Relaxed point defects in Hf2N2Se (P-3m1)

Each is one defect in a periodic cell, named by the atoms that it adds and removes. Nearby atoms may have rearranged, and its site needn't be the most stable one. Unless it was free, the lattice is the bulk crystal's, which may come from another functional.

Hf in place of one N atom (Hf25N23Se12, charge -4, atomic moments summing to 0.9 μB), loosely relaxed in r2SCAN:
60
Lattice="7.2214 0 -6.6308 -3.6107 6.2539 -6.6308 3.6107 6.2539 6.6308" pbc="T T T"
N 1.81 5.013 -9.098
N 5.515 5.066 -9.106
Hf 1.383 7.045 -8.755
Hf 5.778 7.105 -8.771
Hf 3.663 4.227 -8.654
Hf 3.584 8.381 -7.865
Se 5.409 3.132 -6.62
Se -0.046 6.197 -6.611
Se 7.221 12.498 -6.628
Se 3.598 6.127 -6.542
Se 5.539 9.464 -6.526
Hf 3.57 2.063 -4.598
Hf -1.773 5.184 -4.624
Hf 1.835 5.178 -4.597
Hf 5.402 5.232 -4.583
Hf 0.032 8.345 -4.608
Hf 3.627 8.337 -4.57
Hf 7.236 8.384 -4.59
Hf 5.415 11.451 -4.585
N 5.354 1.011 -4.192
Hf 7.223 2.088 -4.16
N 0.051 4.146 -4.196
N 3.618 4.134 -4.205
N 7.216 4.241 -4.186
N -1.704 7.242 -4.204
N 1.85 7.258 -4.209
N 5.44 7.351 -4.215
N 3.568 10.397 -4.218
N 7.265 10.466 -4.215
N -0.002 2.07 -2.463
N 3.421 2.13 -2.47
N 5.226 5.327 -2.462
N 9.159 5.338 -2.466
N 0.191 8.357 -2.476
N 7.231 8.451 -2.453
N 1.828 5.2 -2.448
N 3.639 8.345 -2.446
N 1.72 11.401 -2.447
Hf 7.202 4.678 -2.12
Hf 5.479 7.35 -2.061
Hf 3.56 10.443 -2.061
Hf 1.758 0.974 -2.038
Hf 0.066 4.101 -2.02
Hf 3.599 4.134 -2.03
Hf 1.891 7.27 -2.046
Hf 8.999 7.351 -2.045
Hf -0.052 10.397 -2.042
Se 1.783 3.114 0.022
Se 0.047 6.248 0.019
Se 3.6 6.274 0.018
Se 7.195 6.317 0.042
Se 1.833 9.372 -0.004
Se 5.396 9.359 0.016
Se 5.26 3.2 0.084
Hf 1.8 5.247 2.032
Hf 5.383 5.194 2.05
Hf 3.614 8.334 2.011
N 3.564 4.161 2.418
N 5.355 7.254 2.427
N 1.805 7.358 2.422

Hf in place of one Se atom (Hf25N24Se11, charge +2, atomic moments summing to 1.3 μB), loosely relaxed in r2SCAN:
60
Lattice="7.2214 0 -6.6308 -3.6107 6.2539 -6.6308 3.6107 6.2539 6.6308" pbc="T T T"
N 5.45 5.181 -9.056
N 3.625 8.365 -9.043
N 1.778 5.17 -8.891
Hf 5.432 7.276 -8.65
Hf 3.635 4.163 -8.599
Hf 1.846 7.28 -8.621
Se 5.526 2.915 -6.653
Se 1.848 3.111 -6.619
Se 7.202 6.234 -6.639
Se -0.066 6.266 -6.621
Se 3.669 6.267 -6.629
Se 1.827 9.361 -6.629
Se 5.476 9.626 -6.604
Hf 7.169 8.372 -4.68
Hf 3.664 2.055 -4.615
Hf -1.789 5.201 -4.562
Hf 1.838 5.198 -4.615
Hf 5.445 5.221 -4.593
Hf -0.005 8.319 -4.607
Hf 3.553 8.319 -4.574
Hf 7.298 2.103 -4.536
N 5.516 0.897 -4.307
Hf 5.345 11.293 -4.3
N 3.664 4.142 -4.209
N 0.033 4.184 -4.206
N -1.806 7.266 -4.165
N 1.788 7.266 -4.182
N 5.382 7.314 -4.21
N 7.293 4.225 -4.149
N 3.503 10.369 -4.085
N 7.238 10.44 -4.139
N 0.07 2.112 -2.537
N 3.7 2.051 -2.486
N 1.857 5.186 -2.462
N 5.435 5.224 -2.464
N 7.158 8.379 -2.515
N -0.009 8.311 -2.448
N 3.574 8.315 -2.411
N 1.765 11.497 -2.426
N 9.088 5.389 -2.316
Hf 9.022 7.495 -2.332
Hf 1.842 1.057 -2.074
Hf 0.058 4.172 -2.054
Hf 5.389 7.309 -2.059
Hf 0.024 10.418 -2.068
Hf 3.655 4.146 -2.049
Hf 7.239 4.218 -2.019
Hf 1.791 7.265 -2.019
Hf 3.528 10.39 -1.92
Se 1.799 3.059 -0.019
Se 3.61 6.225 -0.009
Se 7.06 6.24 0.009
Hf 9.635 6.273 0.007
Se 1.748 9.448 -0.003
Hf 3.689 8.37 1.931
Hf 5.383 5.206 2.046
Hf 1.83 5.252 1.991
N 1.809 7.363 2.26
N 3.568 4.159 2.439
N 5.467 7.297 2.429

Hf in place of one Se atom (Hf25N24Se11, charge +4), loosely relaxed in r2SCAN:
60
Lattice="7.2214 0 -6.6308 -3.6107 6.2539 -6.6308 3.6107 6.2539 6.6308" pbc="T T T"
N 5.495 5.137 -9.041
N 3.638 8.38 -9.046
N 1.785 5.183 -8.87
Hf 5.427 7.233 -8.667
Hf 3.654 4.162 -8.588
Hf 1.879 7.275 -8.557
Se 5.562 2.86 -6.647
Se 1.878 3.12 -6.626
Se 7.209 6.232 -6.646
Se -0.065 6.256 -6.624
Se 3.699 6.272 -6.636
Se 1.851 9.371 -6.629
Se 5.49 9.671 -6.615
Hf 7.186 8.375 -4.698
Hf 3.714 2.079 -4.638
Hf 1.878 5.192 -4.617
Hf 5.474 5.261 -4.591
Hf -0.014 8.282 -4.641
Hf 3.54 8.338 -4.57
Hf 7.305 2.169 -4.49
Hf -1.717 5.141 -4.509
N 5.604 0.85 -4.419
Hf 5.368 11.264 -4.263
N 0.097 4.145 -4.195
N 3.712 4.153 -4.219
N -1.864 7.217 -4.221
N 1.79 7.264 -4.194
N 5.383 7.353 -4.224
N 7.264 10.465 -4.161
N 7.334 4.267 -4.127
N 3.484 10.401 -4.058
N 0.127 2.073 -2.521
N 3.789 2.053 -2.518
N 1.901 5.181 -2.462
N 5.465 5.257 -2.465
N -0.037 8.255 -2.486
N 7.184 8.395 -2.535
Hf 9.061 7.536 -2.372
N 3.565 8.335 -2.41
N 1.688 11.522 -2.371
N 9.16 5.432 -2.222
Hf 1.932 1.084 -2.132
Hf 3.706 4.155 -2.058
Hf 5.391 7.349 -2.084
Hf -0.001 10.334 -2.123
Hf 0.122 4.15 -2.036
Hf 7.253 4.235 -2.005
Hf 1.798 7.252 -2.034
Hf 3.517 10.403 -1.898
Se 1.805 3.032 -0.027
Se 3.618 6.235 -0.009
Se 6.946 6.254 0.005
Hf 9.37 6.25 -0.002
Se 1.734 9.468 -0.011
Hf 1.851 5.271 1.933
Hf 3.74 8.352 1.912
Hf 5.367 5.197 2.068
N 1.836 7.359 2.234
N 3.557 4.127 2.431
N 5.529 7.294 2.409

Hf in place of one Se atom (Hf25N24Se11, charge +6), loosely relaxed in r2SCAN:
60
Lattice="7.2214 0 -6.6308 -3.6107 6.2539 -6.6308 3.6107 6.2539 6.6308" pbc="T T T"
N 5.367 5.118 -9.101
N 3.665 8.448 -9.049
N 1.789 5.254 -8.815
Hf 5.393 7.234 -8.735
Hf 1.866 7.438 -8.507
Hf 3.617 4.214 -8.381
Se 5.505 3.083 -6.593
Se -0.119 6.216 -6.638
Se 3.658 6.278 -6.597
Se 5.26 9.071 -6.644
Hf 6.433 11.212 -6.643
Hf -0.029 8.222 -4.784
Hf 3.697 2.185 -4.571
Hf 1.838 5.175 -4.605
Hf 5.496 5.284 -4.554
Hf 7.17 8.39 -4.629
N 7.025 10.739 -4.629
Hf 7.257 2.217 -4.503
Hf -1.753 5.181 -4.548
Hf 3.555 8.341 -4.546
N -1.914 7.221 -4.279
N 0.024 4.094 -4.178
N 3.699 4.242 -4.164
N 1.787 7.247 -4.237
N 5.42 7.358 -4.158
N 5.496 1.138 -4.088
N 7.406 4.332 -4.096
N 3.559 10.425 -4.084
Hf 5.232 11.619 -4.129
N -0.057 8.224 -2.622
N 1.812 5.177 -2.456
N 7.222 8.531 -2.522
Hf 0.15 10.276 -2.499
N 1.784 11.499 -2.492
N 0.031 2.001 -2.438
N 3.681 2.154 -2.425
N 5.509 5.29 -2.403
N 3.547 8.327 -2.415
Hf 9.024 7.407 -2.161
Hf 1.907 1.073 -2.118
Hf 1.755 7.235 -2.093
Hf 0.024 4.129 -2.033
Hf 3.665 4.228 -2.017
Hf 7.288 4.247 -1.984
N 9.409 5.276 -1.993
Hf 5.408 7.381 -2.049
Hf 3.538 10.381 -1.913
Se 1.54 9.566 -0.087
Se 1.76 3.058 -0.039
Se 5.478 3.201 -0.001
Se -0.015 6.287 -0.048
Se 3.687 6.348 -0.036
Se 5.407 9.338 0.032
Se 7.569 6.238 0.078
Hf 1.83 5.27 1.708
Hf 5.476 5.269 1.929
Hf 3.676 8.304 2.024
N 3.611 4.159 2.184
N 1.767 7.28 2.401
N 5.524 7.329 2.414

Hf in place of one Se atom (Hf25N24Se11, charge -2), loosely relaxed in r2SCAN:
60
Lattice="7.2214 0 -6.6308 -3.6107 6.2539 -6.6308 3.6107 6.2539 6.6308" pbc="T T T"
N 5.381 5.285 -9.067
N 3.618 8.32 -9.033
N 1.829 5.166 -8.893
Hf 1.83 7.263 -8.661
Hf 5.466 7.329 -8.654
Hf 3.715 4.104 -8.635
Se 5.508 2.922 -6.654
Se 1.853 3.103 -6.619
Se 7.199 6.238 -6.644
Se -0.025 6.286 -6.616
Se 3.663 6.27 -6.599
Se 1.831 9.356 -6.621
Se 5.511 9.613 -6.609
Hf 3.617 2.025 -4.576
Hf 1.828 5.227 -4.607
Hf 5.409 5.19 -4.584
Hf -1.867 5.253 -4.608
Hf 3.578 8.295 -4.555
Hf 7.221 8.33 -4.606
Hf 0.001 8.361 -4.579
Hf 7.278 2.042 -4.537
N 5.451 0.891 -4.274
N 0.021 4.267 -4.252
Hf 5.41 11.269 -4.328
N 3.633 4.112 -4.215
N 7.25 4.177 -4.169
N -1.761 7.336 -4.152
N 1.783 7.312 -4.177
N 5.428 7.293 -4.22
N 3.548 10.354 -4.116
N 7.259 10.401 -4.122
N 0.134 2.177 -2.562
N 3.652 2.038 -2.457
N 1.815 5.189 -2.465
N 5.409 5.157 -2.466
N 7.14 8.273 -2.472
N 3.569 8.317 -2.41
N 0.024 8.384 -2.429
N 1.851 11.461 -2.439
N 9 5.37 -2.338
Hf 9.1 7.543 -2.328
Hf 3.614 4.142 -2.059
Hf -0.01 4.21 -2.129
Hf 7.234 4.202 -2.052
Hf 5.387 7.264 -2.074
Hf 0.06 10.511 -2.056
Hf 1.776 1.022 -2.017
Hf 1.801 7.278 -2.025
Hf 3.599 10.385 -1.959
Se 1.801 3.082 0
Se 3.592 6.212 -0.04
Se 6.996 6.218 0.016
Hf 9.573 6.278 -0.004
Se 1.777 9.446 0.001
Hf 3.669 8.421 1.944
Hf 5.416 5.206 2.048
Hf 1.801 5.237 2.054
N 1.893 7.312 2.248
N 3.593 4.219 2.445
N 5.429 7.281 2.441

Hf in place of one Se atom (Hf25N24Se11, charge -4, atomic moments summing to 1.3 μB), loosely relaxed in r2SCAN:
60
Lattice="7.2214 0 -6.6308 -3.6107 6.2539 -6.6308 3.6107 6.2539 6.6308" pbc="T T T"
N 5.511 5.176 -9.05
N 3.597 8.434 -9.021
N 1.731 5.106 -8.871
Hf 1.909 7.221 -8.708
Hf 5.359 7.259 -8.712
Hf 3.666 4.226 -8.623
Se 5.512 2.943 -6.672
Se 1.844 3.129 -6.594
Se 7.209 6.238 -6.62
Se -0.041 6.279 -6.62
Se 3.656 6.274 -6.635
Se 1.8 9.357 -6.595
Se 5.471 9.581 -6.581
Hf 3.623 2.049 -4.597
Hf 7.279 1.99 -4.559
Hf 1.824 5.197 -4.613
Hf -1.921 5.259 -4.605
Hf 7.184 8.236 -4.61
Hf 3.54 8.347 -4.565
Hf 0.021 8.377 -4.553
Hf 5.522 5.231 -4.544
N 5.399 0.911 -4.343
Hf 5.485 11.283 -4.304
N 7.309 4.098 -4.185
N 3.68 4.156 -4.229
N -0.007 4.255 -4.237
N -1.734 7.331 -4.19
N 1.791 7.262 -4.185
N 5.309 7.325 -4.229
N 7.306 10.274 -4.133
N 3.577 10.405 -4.124
N 3.706 2.02 -2.473
N 0.056 2.146 -2.532
N 1.856 5.232 -2.468
N 5.393 5.159 -2.446
N -0.028 8.306 -2.415
N 3.608 8.293 -2.412
N 7.131 8.419 -2.43
N 1.787 11.519 -2.418
N 9.136 5.367 -2.272
Hf 9 7.479 -2.33
Hf 3.621 4.114 -2.086
Hf 0.07 4.191 -2.1
Hf 7.261 4.26 -2.055
Hf 5.437 7.274 -2.087
Hf 1.811 1.065 -2.031
Hf 1.8 7.302 -2.031
Hf 0.062 10.432 -2.022
Hf 3.525 10.375 -1.975
Se 1.818 3.097 -0.048
Se 3.591 6.22 -0.025
Se 6.971 6.233 -0.023
Hf 9.574 6.286 0.003
Se 1.774 9.42 -0.027
Hf 3.722 8.423 1.972
Hf 5.391 5.189 2.065
Hf 1.754 5.301 2.073
N 1.928 7.413 2.245
N 5.452 7.259 2.442
N 3.536 4.223 2.454

Hf in place of one Se atom (Hf25N24Se11, charge +3, atomic moments summing to 0.5 μB), loosely relaxed in r2SCAN:
60
Lattice="7.2214 0 -6.6308 -3.6107 6.2539 -6.6308 3.6107 6.2539 6.6308" pbc="T T T"
N 5.474 5.158 -9.071
N 3.64 8.377 -9.057
N 1.79 5.18 -8.884
Hf 5.438 7.25 -8.669
Hf 3.652 4.163 -8.6
Hf 1.871 7.277 -8.59
Se 5.545 2.888 -6.648
Se 1.874 3.11 -6.622
Se 7.203 6.227 -6.646
Se -0.04 6.262 -6.623
Se 3.693 6.27 -6.641
Se 1.85 9.364 -6.631
Se 5.49 9.651 -6.616
Hf 7.186 8.37 -4.695
Hf 3.689 2.063 -4.623
Hf -1.76 5.179 -4.573
Hf 1.862 5.194 -4.621
Hf 5.467 5.241 -4.59
Hf -0.001 8.302 -4.623
Hf 3.551 8.325 -4.574
Hf 7.32 2.148 -4.522
N 5.581 0.87 -4.383
Hf 5.369 11.268 -4.283
N 3.696 4.144 -4.216
N 0.062 4.168 -4.215
N -1.823 7.25 -4.197
N 1.797 7.264 -4.189
N 5.39 7.332 -4.219
N 7.255 10.444 -4.156
N 7.329 4.252 -4.135
N 3.505 10.38 -4.074
N 3.75 2.044 -2.499
N 0.108 2.101 -2.53
N 1.886 5.18 -2.47
N 5.459 5.239 -2.465
N -0.012 8.284 -2.465
N 7.177 8.385 -2.528
Hf 9.055 7.535 -2.366
N 3.579 8.321 -2.411
N 1.743 11.503 -2.398
N 9.146 5.429 -2.243
Hf 1.886 1.063 -2.077
Hf 3.688 4.148 -2.053
Hf 0.094 4.168 -2.059
Hf 5.397 7.329 -2.072
Hf 0.031 10.373 -2.078
Hf 7.255 4.229 -2.009
Hf 1.805 7.255 -2.026
Hf 3.534 10.396 -1.913
Se 1.818 3.06 -0.023
Se 3.611 6.22 -0.007
Se 6.968 6.236 0.014
Hf 9.461 6.274 -0.003
Se 1.76 9.435 -0.018
Hf 3.726 8.363 1.917
Hf 1.856 5.266 1.962
Hf 5.382 5.2 2.065
N 1.829 7.36 2.239
N 5.502 7.294 2.431
N 3.57 4.144 2.45

Hf in place of one Se atom (Hf25N24Se11, charge +1, atomic moments summing to 0.7 μB), loosely relaxed in r2SCAN:
60
Lattice="7.2214 0 -6.6308 -3.6107 6.2539 -6.6308 3.6107 6.2539 6.6308" pbc="T T T"
N 5.433 5.205 -9.075
N 3.622 8.347 -9.053
N 1.802 5.167 -8.89
Hf 5.44 7.29 -8.658
Hf 3.649 4.159 -8.603
Hf 1.834 7.277 -8.631
Se 5.513 2.918 -6.656
Se 1.852 3.105 -6.616
Se 7.196 6.234 -6.643
Se -0.029 6.275 -6.617
Se 3.67 6.267 -6.622
Se 1.834 9.361 -6.627
Se 5.475 9.616 -6.604
Hf 7.178 8.359 -4.675
Hf 3.639 2.043 -4.591
Hf 7.301 2.073 -4.562
Hf -1.825 5.238 -4.621
Hf 1.828 5.206 -4.621
Hf 5.437 5.205 -4.594
Hf 0.006 8.339 -4.594
Hf 3.567 8.315 -4.576
N 5.485 0.895 -4.295
Hf 5.369 11.281 -4.305
N 3.65 4.135 -4.205
N 0.013 4.209 -4.224
N 7.279 4.206 -4.159
N -1.778 7.295 -4.161
N 1.798 7.275 -4.18
N 5.39 7.299 -4.208
N 3.527 10.363 -4.089
N 7.252 10.408 -4.134
N 3.674 2.046 -2.466
N 0.064 2.147 -2.545
N 1.847 5.193 -2.468
N 5.428 5.209 -2.466
N 7.163 8.364 -2.51
N 0.009 8.331 -2.441
N 3.588 8.312 -2.412
N 1.801 11.481 -2.43
N 9.06 5.385 -2.327
Hf 9.034 7.497 -2.328
Hf 0.038 4.193 -2.077
Hf 5.395 7.295 -2.055
Hf 1.798 1.038 -2.011
Hf 3.637 4.14 -2.042
Hf 7.236 4.206 -2.032
Hf 1.798 7.274 -2.017
Hf 0.042 10.449 -2.042
Hf 3.547 10.389 -1.927
Se 1.811 3.085 -0.012
Se 3.607 6.223 -0.017
Se 7.04 6.233 0.014
Hf 9.625 6.273 -0.005
Se 1.765 9.433 -0.01
Hf 3.684 8.383 1.935
Hf 1.825 5.243 2.001
Hf 5.396 5.211 2.056
N 1.819 7.352 2.258
N 3.576 4.183 2.449
N 5.441 7.292 2.452

Hf in place of one Se atom (Hf25N24Se11, charge +5, atomic moments summing to 0.8 μB), loosely relaxed in r2SCAN:
60
Lattice="7.2214 0 -6.6308 -3.6107 6.2539 -6.6308 3.6107 6.2539 6.6308" pbc="T T T"
N 5.399 5.127 -9.083
N 3.67 8.437 -9.052
N 1.772 5.257 -8.84
Hf 5.401 7.236 -8.723
Hf 3.597 4.223 -8.476
Hf 1.867 7.419 -8.533
Hf 6.456 11.224 -6.651
Se 5.5 3.079 -6.607
Se -0.115 6.229 -6.631
Se 3.652 6.26 -6.62
Se 5.271 9.117 -6.639
Hf -0.029 8.236 -4.76
Hf 3.701 2.182 -4.587
Hf 1.841 5.179 -4.604
Hf 5.484 5.287 -4.572
Hf 7.174 8.396 -4.63
Hf 7.254 2.217 -4.507
Hf -1.739 5.172 -4.531
Hf 3.55 8.344 -4.548
N 7.068 10.676 -4.501
N -1.915 7.219 -4.275
N 0.041 4.093 -4.166
N 3.693 4.237 -4.172
N 1.784 7.251 -4.231
N 5.404 7.363 -4.168
Hf 5.235 11.6 -4.189
N 5.502 1.126 -4.113
N 7.367 4.32 -4.117
N 3.544 10.421 -4.09
N -0.054 8.226 -2.602
N 1.82 5.178 -2.451
N 7.206 8.505 -2.514
N 1.777 11.515 -2.477
N 0.044 1.998 -2.427
N 3.693 2.151 -2.438
N 5.494 5.293 -2.414
N 3.539 8.335 -2.411
Hf 0.135 10.283 -2.431
Hf 9.011 7.414 -2.158
Hf 1.915 1.081 -2.124
N 9.322 5.278 -2.145
Hf 1.758 7.234 -2.08
Hf 5.399 7.376 -2.052
Hf 0.037 4.127 -2.014
Hf 3.668 4.223 -2.02
Hf 7.281 4.25 -2.001
Hf 3.544 10.398 -1.92
Se 1.566 9.575 -0.051
Se 1.771 3.068 -0.024
Se 5.476 3.192 -0.009
Se 7.56 6.237 0.032
Se 0.011 6.292 -0.026
Se 3.664 6.335 -0.017
Se 5.419 9.348 0.019
Hf 1.848 5.269 1.819
Hf 5.455 5.255 1.943
Hf 3.681 8.309 2.029
N 3.621 4.145 2.214
N 1.778 7.318 2.399
N 5.532 7.326 2.407

One Se vacancy (Hf48N48Se23, charge +2), relaxed in r2SCAN:
119
Lattice="10.8321 6.2539 0 0 12.5079 0 0 0 13.2616" pbc="T T T"
Se 1.76 3.05 0.001
Se 5.416 3.127 0
Se 0 6.254 0
Se 3.611 6.254 0
Se 7.313 6.252 0.002
Se 9.073 9.301 0
Se 5.416 9.381 0
Se 1.759 9.461 0
Se 7.221 12.508 0
Se 9.071 15.712 -0.001
Hf 1.807 5.235 2.032
Hf 5.399 5.198 2.032
Hf 3.634 8.328 2.033
Hf 7.241 8.328 2.015
Hf 0.001 8.358 2.015
Hf 5.437 11.452 2.033
Hf 9.03 11.487 2.032
Hf 3.595 14.582 2.015
Hf 7.203 14.58 2.032
Hf 0.001 2.154 2.111
Hf 1.866 11.431 2.111
Hf 8.968 17.684 2.111
N 1.736 1.003 2.416
N 3.591 4.155 2.446
N 1.805 7.323 2.446
N 5.44 7.285 2.446
N 9.096 7.256 2.418
N 7.243 10.409 2.446
N 0 10.504 2.416
N 5.394 13.538 2.445
N 9.029 13.575 2.446
N 0.001 4.217 2.476
N 3.651 10.401 2.476
N 7.181 16.652 2.476
N 0 2.12 4.212
N 3.574 2.064 4.165
N 1.81 5.237 4.183
N 5.393 5.203 4.183
N 8.996 5.195 4.212
N 3.63 8.323 4.183
N 7.257 8.318 4.167
N 0 8.38 4.166
N 1.834 11.449 4.212
N 5.44 11.457 4.182
N 9.023 11.49 4.183
N 7.202 14.576 4.183
Hf 1.798 1.04 4.621
Hf 7.185 4.149 4.634
Hf 3.59 4.167 4.605
Hf 1.811 7.316 4.605
Hf 5.427 7.282 4.606
Hf 9.032 7.294 4.621
Hf 3.644 10.404 4.635
Hf 7.24 10.421 4.605
Hf 10.831 10.465 4.635
Hf 5.402 13.536 4.605
Hf 9.018 13.569 4.606
Hf 10.83 16.685 4.621
Se 0 0 6.631
Se 1.806 3.128 6.631
Se 5.416 3.127 6.631
Se 0 6.254 6.631
Se 3.611 6.255 6.631
Se 7.22 6.254 6.632
Se 1.805 9.38 6.63
Se 5.416 9.381 6.631
Se 9.027 9.382 6.631
Se 3.612 12.508 6.629
Se 7.221 12.508 6.631
Se 9.026 15.634 6.631
Hf 0.002 2.078 8.64
Hf 3.647 2.105 8.627
Hf 9.034 5.215 8.64
Hf 0.001 8.298 8.627
Hf 7.188 8.358 8.627
Hf 1.8 11.469 8.64
Hf 1.813 5.194 8.656
Hf 5.43 5.227 8.656
Hf 3.592 8.341 8.656
Hf 9.021 11.447 8.656
Hf 5.405 11.481 8.656
Hf 7.241 14.595 8.656
N 1.836 1.059 9.05
N -0.001 10.389 9.05
N -0.001 4.128 9.096
N 3.63 4.187 9.079
N 7.257 4.19 9.096
N 1.809 7.272 9.079
N 5.392 7.306 9.079
N 8.998 7.314 9.05
N 3.575 10.444 9.095
N 7.201 10.439 9.079
N 9.022 13.526 9.078
N 5.439 13.559 9.078
N 0 2.005 10.845
N 3.651 2.11 10.786
N 1.803 5.188 10.816
N 5.438 5.224 10.816
N 9.096 5.252 10.846
N 3.589 8.354 10.816
N 7.18 8.362 10.786
N 9.027 11.44 10.816
N 1.735 11.506 10.844
N 5.392 11.477 10.815
N 10.83 14.546 10.786
N 7.241 14.607 10.816
Hf 1.864 1.079 11.151
Hf 3.629 4.182 11.23
Hf 7.237 4.181 11.247
Hf 1.801 7.275 11.23
Hf 5.394 7.311 11.229
Hf 8.965 7.331 11.151
Hf 3.59 10.435 11.246
Hf 7.198 10.434 11.229
Hf 10.83 10.404 11.247
Hf 9.025 13.528 11.229
Hf 5.433 13.564 11.23
Hf 10.83 16.609 11.151
Se 3.519 12.51 13.26

One N vacancy (Hf48N47Se24, charge +2, atomic moments summing to 0.5 μB), relaxed in r2SCAN:
119
Lattice="10.8321 6.2539 0 0 12.5079 0 0 0 13.2616" pbc="T T T"
Se -0.001 6.221 0.023
Se 7.248 6.27 0.024
Se 3.582 12.523 0.023
Hf -0.001 2.084 1.808
Hf 3.6 2.079 2.034
Hf 1.798 5.203 2.034
Hf 5.407 5.205 2.008
Hf 9.028 5.223 2.034
Hf 0.001 8.349 2.008
Hf 3.612 8.338 1.998
Hf 7.232 8.335 2.034
Hf 1.803 11.476 2.033
Hf 5.426 11.46 2.008
Hf 9.036 11.458 2.033
Hf 7.222 14.592 1.999
N 7.216 4.172 2.434
N 1.799 7.299 2.434
N 5.416 7.29 2.434
N 3.615 10.427 2.434
N 5.415 13.544 2.434
N 9.031 13.554 2.434
N 1.689 1.108 2.546
N 3.585 4.154 2.451
N 9.139 7.364 2.546
N 10.831 10.292 2.546
N 7.247 10.41 2.451
N 10.83 16.706 2.45
N 5.39 5.197 4.165
N 8.984 5.197 4.173
N 1.797 5.254 4.173
N 3.609 8.339 4.159
N 7.185 8.312 4.174
N -0.001 8.367 4.165
N 1.844 11.449 4.173
N 5.439 11.451 4.166
N 9.033 11.51 4.173
N 3.642 14.565 4.173
N 7.219 14.592 4.159
Hf 3.596 4.164 4.601
Hf 7.188 4.153 4.589
Hf 1.803 7.332 4.588
Hf 5.383 7.28 4.588
Hf 3.638 10.406 4.588
Hf 7.23 10.418 4.602
Hf 5.443 13.533 4.589
Hf 9.024 13.587 4.589
Hf 10.829 16.691 4.601
Hf 8.906 7.23 4.653
Hf 10.83 10.56 4.652
Hf 1.92 13.482 4.654
Se 1.74 3.091 6.492
Se 10.831 6.325 6.492
Se 9.09 9.346 6.493
Se 5.398 3.116 6.621
Se 3.593 6.249 6.623
Se 7.194 6.237 6.623
Se 1.806 9.399 6.623
Se 5.429 9.37 6.624
Se 3.633 12.493 6.623
Se 7.236 12.502 6.623
Se 10.83 12.538 6.623
Se 9.025 15.653 6.622
Hf 0 2.084 8.649
Hf 1.801 5.231 8.649
Hf 5.4 5.201 8.648
Hf 9.008 5.205 8.649
Hf 3.611 8.338 8.647
Hf 7.207 8.325 8.65
Hf 0.001 8.357 8.648
Hf 1.825 11.459 8.65
Hf 5.433 11.456 8.649
Hf 9.031 11.485 8.65
Hf 3.626 14.578 8.65
Hf 7.222 14.592 8.646
N 1.801 1.044 9.041
N 9.028 7.298 9.041
N 10.831 10.42 9.042
N 3.584 4.155 9.052
N 7.209 4.169 9.073
N 1.799 7.307 9.074
N 5.409 7.286 9.074
N 3.621 10.423 9.074
N 7.246 10.408 9.054
N -0.001 10.453 9.052
N 5.421 13.54 9.073
N 9.032 13.561 9.074
N 1.797 5.218 10.794
N 5.403 5.205 10.804
N 9.016 5.215 10.794
N 3.61 8.339 10.804
N 7.218 8.329 10.794
N 10.83 8.339 10.79
N -0.001 8.352 10.803
N 1.813 11.469 10.794
N 5.426 11.459 10.803
N 9.033 11.472 10.794
N 3.611 14.583 10.794
N 7.22 14.592 10.803
Hf 1.805 1.042 11.208
Hf 3.602 4.167 11.217
Hf 7.212 4.166 11.229
Hf 1.803 7.305 11.229
Hf 5.406 7.293 11.229
Hf 9.021 7.296 11.207
Hf 3.614 10.42 11.229
Hf 7.224 10.421 11.218
Hf 10.829 10.427 11.208
Hf 5.42 13.548 11.228
Hf 9.023 13.559 11.229
Hf 10.829 16.684 11.218
Se 1.813 3.131 13.238
Se 9.017 9.386 13.236
Se -0.001 12.496 13.237
Se 5.402 3.125 13.254
Se 3.602 6.244 13.255
Se 1.799 9.392 13.255
Se 5.428 9.38 13.256
Se 7.227 12.499 13.254
Se 9.031 15.646 13.254
